Relaxed surfaces of SrMg3Ga2 (C2/m)

Miller indices refer to the conventional cell with roughly a = 16.6 Å, b = 4.5 Å, c = 8.6 Å, beta = 115.3°. A slab's termination, or an adsorbate's site, needn't be the most stable one. Unless it was free, the lattice is the bulk crystal's, which may come from another functional.

A (100) slab with Cl added as an adsorbate (ClGa16Mg24Sr8), relaxed in r2SCAN with the first 24 atoms held:
49
Lattice="-9.0749 0 0 -4.5375 -8.5445 0 0 0 28.525" pbc="T T F"
Ga -9.075 -3.099 6.586
Ga -4.537 -3.099 6.586
Mg -6.806 -1.234 6.602
Mg -2.269 -1.234 6.602
Sr -9.075 -6.552 7.21
Sr -4.537 -6.552 7.21
Mg -6.806 -3.822 7.834
Mg -2.269 -3.822 7.834
Mg -9.075 -1.277 8.706
Mg -4.537 -1.277 8.706
Ga -11.344 -8.204 8.895
Ga -6.806 -8.204 8.895
Ga -11.344 -5.847 9.603
Ga -6.806 -5.847 9.603
Mg -9.075 -4.177 9.868
Mg -4.537 -4.177 9.868
Mg -6.806 -1.805 10.672
Mg -2.269 -1.805 10.672
Sr -9.075 -7.475 11.543
Sr -4.537 -7.475 11.543
Mg -11.344 -4.455 12.001
Mg -6.806 -4.455 12.001
Ga -9.075 -2.44 12.109
Ga -4.537 -2.44 12.109
Ga -11.347 -6.402 13.965
Ga -6.805 -6.401 13.965
Mg -9.077 -4.481 14.092
Mg -4.538 -4.468 14.097
Sr -6.805 -1.597 14.465
Sr -2.273 -1.597 14.465
Mg -9.076 -7.256 15.143
Mg -4.539 -7.224 15.194
Mg -11.366 -4.77 16.393
Mg -6.792 -4.771 16.394
Ga -9.079 -3.114 16.512
Ga -4.541 -3.177 16.573
Ga -4.54 -0.769 16.9
Mg -11.322 -7.74 17.019
Mg -6.832 -7.741 17.021
Ga -9.077 -0.733 16.984
Mg -9.08 -4.731 18.638
Sr -6.767 -2.111 18.873
Sr -2.323 -2.111 18.876
Mg -9.079 -7.581 19.027
Mg -4.542 -7.544 19.072
Ga -11.346 -5.956 19.094
Ga -6.814 -5.957 19.094
Mg -4.544 -4.601 19.072
Cl -4.548 -2.678 20.689

A (100) slab with OH added as an adsorbate (Ga16HMg24OSr8), relaxed in r2SCAN with the first 24 atoms held:
50
Lattice="-9.0749 0 0 -4.5375 -8.5445 0 0 0 28.525" pbc="T T F"
Ga -9.075 -3.099 6.586
Ga -4.537 -3.099 6.586
Mg -6.806 -1.234 6.602
Mg -2.269 -1.234 6.602
Sr -9.075 -6.552 7.21
Sr -4.537 -6.552 7.21
Mg -6.806 -3.822 7.834
Mg -2.269 -3.822 7.834
Mg -9.075 -1.277 8.706
Mg -4.537 -1.277 8.706
Ga -11.344 -8.204 8.895
Ga -6.806 -8.204 8.895
Ga -11.344 -5.847 9.603
Ga -6.806 -5.847 9.603
Mg -9.075 -4.177 9.868
Mg -4.537 -4.177 9.868
Mg -6.806 -1.805 10.672
Mg -2.269 -1.805 10.672
Sr -9.075 -7.475 11.543
Sr -4.537 -7.475 11.543
Mg -11.344 -4.455 12.001
Mg -6.806 -4.455 12.001
Ga -9.075 -2.44 12.109
Ga -4.537 -2.44 12.109
Ga -11.322 -6.495 13.914
Ga -6.828 -6.495 13.914
Mg -9.075 -4.511 14.042
Mg -4.537 -4.476 14.05
Sr -6.805 -1.514 14.49
Sr -2.27 -1.514 14.49
Mg -4.537 -7.164 15.261
Mg -9.075 -7.195 15.369
Mg -11.367 -4.795 16.219
Mg -6.783 -4.795 16.219
Ga -9.075 -3.133 16.44
Ga -4.537 -3.152 16.515
Ga -9.075 -0.739 16.895
Ga -4.537 -0.813 17.171
Mg -11.364 -7.709 17.308
Mg -6.786 -7.709 17.308
Mg -9.075 -5.232 18.139
Mg -4.537 -5.183 18.337
Sr -7.021 -2.361 18.98
Sr -2.054 -2.361 18.98
Mg -9.075 -7.795 19.45
Mg -4.537 -7.988 19.458
Ga -11.32 -5.956 19.486
Ga -6.829 -5.956 19.486
O -9.075 -1.304 20.248
H -9.075 -1.388 21.208

A (100) slab with OH added as an adsorbate (Ga16HMg24OSr8), relaxed in r2SCAN with the first 24 atoms held:
50
Lattice="-9.0749 0 0 -4.5375 -8.5445 0 0 0 28.525" pbc="T T F"
Ga -9.075 -3.099 6.586
Ga -4.537 -3.099 6.586
Mg -6.806 -1.234 6.602
Mg -2.269 -1.234 6.602
Sr -9.075 -6.552 7.21
Sr -4.537 -6.552 7.21
Mg -6.806 -3.822 7.834
Mg -2.269 -3.822 7.834
Mg -9.075 -1.277 8.706
Mg -4.537 -1.277 8.706
Ga -11.344 -8.204 8.895
Ga -6.806 -8.204 8.895
Ga -11.344 -5.847 9.603
Ga -6.806 -5.847 9.603
Mg -9.075 -4.177 9.868
Mg -4.537 -4.177 9.868
Mg -6.806 -1.805 10.672
Mg -2.269 -1.805 10.672
Sr -9.075 -7.475 11.543
Sr -4.537 -7.475 11.543
Mg -11.344 -4.455 12.001
Mg -6.806 -4.455 12.001
Ga -9.075 -2.44 12.109
Ga -4.537 -2.44 12.109
Ga -11.344 -6.477 13.932
Ga -6.806 -6.523 13.916
Mg -9.119 -4.48 14.052
Mg -4.493 -4.48 14.052
Sr -6.806 -1.491 14.444
Sr -2.269 -1.583 14.506
Mg -9.083 -7.219 15.232
Mg -4.529 -7.219 15.232
Mg -6.806 -4.72 16.049
Mg -11.344 -4.762 16.276
Ga -9.074 -3.189 16.553
Ga -4.538 -3.189 16.553
Mg -6.806 -7.717 17.044
Mg -11.344 -7.61 17.145
Ga -9.048 -0.716 17.157
Ga -4.564 -0.716 17.157
Mg -8.798 -5.481 18.255
Mg -4.814 -5.481 18.255
Sr -6.806 -2.382 18.781
Sr -2.269 -2.316 18.877
Ga -11.344 -5.588 19.159
Mg -13.001 -7.98 19.673
Mg -9.687 -7.98 19.673
Ga -6.806 -7.367 19.765
O -6.806 -0.464 20.465
H -6.806 -0.607 21.419
